Relaxed crystal structures

RhIr3B (P3m1), relaxed in r2SCAN:
{"group": "P3m1", "cell": {"a": 2.754, "c": 9.638}, "sites": [["B", "1b", "1/3", "2/3", 0], ["Rh", "1a", 0, 0, 0.1467], ["Ir", "1b", "1/3", "2/3", 0.384], ["Ir", "1c", "2/3", "1/3", 0.6054], ["Ir", "1a", 0, 0, 0.8475]]}

RhIr3B (R3m), relaxed in r2SCAN:
{"group": "R3m", "cell": {"a": 2.749, "c": 29.04}, "sites": [["B", "3a", 0, 0, 0], ["Rh", "3a", 0, 0, 0.3835], ["Ir", "3a", 0, 0, 0.1289], ["Ir", "3a", 0, 0, 0.8693], ["Ir", "3a", 0, 0, 0.6156]]}

Ir3PtB (P3m1), relaxed in r2SCAN:
{"group": "P3m1", "cell": {"a": 2.78, "c": 9.746}, "sites": [["B", "1b", "1/3", "2/3", 0], ["Pt", "1a", 0, 0, 0.1523], ["Ir", "1b", "1/3", "2/3", 0.3961], ["Ir", "1c", "2/3", "1/3", 0.6121], ["Ir", "1a", 0, 0, 0.8514]]}

OsIr3B (P3m1), relaxed in r2SCAN:
{"group": "P3m1", "cell": {"a": 2.765, "c": 9.594}, "sites": [["B", "1b", "1/3", "2/3", 0], ["Os", "1a", 0, 0, 0.1502], ["Ir", "1b", "1/3", "2/3", 0.3789], ["Ir", "1c", "2/3", "1/3", 0.6079], ["Ir", "1a", 0, 0, 0.8469]]}

RuIr3B (R3m), relaxed in r2SCAN:
{"group": "R3m", "cell": {"a": 2.759, "c": 28.657}, "sites": [["B", "3a", 0, 0, 0], ["Ir", "3a", 0, 0, 0.3845], ["Ir", "3a", 0, 0, 0.1305], ["Ir", "3a", 0, 0, 0.8738], ["Ru", "3a", 0, 0, 0.2841]]}

RuIr3B (P3m1), relaxed in r2SCAN:
{"group": "P3m1", "cell": {"a": 2.754, "c": 9.587}, "sites": [["B", "1b", "1/3", "2/3", 0], ["Ru", "1a", 0, 0, 0.148], ["Ir", "1b", "1/3", "2/3", 0.3776], ["Ir", "1c", "2/3", "1/3", 0.6057], ["Ir", "1a", 0, 0, 0.8465]]}

RuIr3B (P3m1), relaxed in r2SCAN:
{"group": "P3m1", "cell": {"a": 2.745, "c": 9.692}, "sites": [["B", "1b", "1/3", "2/3", 0], ["Ir", "1a", 0, 0, 0.1501], ["Ir", "1b", "1/3", "2/3", 0.3918], ["Ru", "1c", "2/3", "1/3", 0.6083], ["Ir", "1a", 0, 0, 0.8452]]}

RuIr3B (P3m1), relaxed in PBEsol:
{"group": "P3m1", "cell": {"a": 2.739, "c": 9.574}, "sites": [["B", "1b", "1/3", "2/3", 0], ["Ru", "1a", 0, 0, 0.149], ["Ir", "1b", "1/3", "2/3", 0.3778], ["Ir", "1c", "2/3", "1/3", 0.6057], ["Ir", "1a", 0, 0, 0.8455]]}
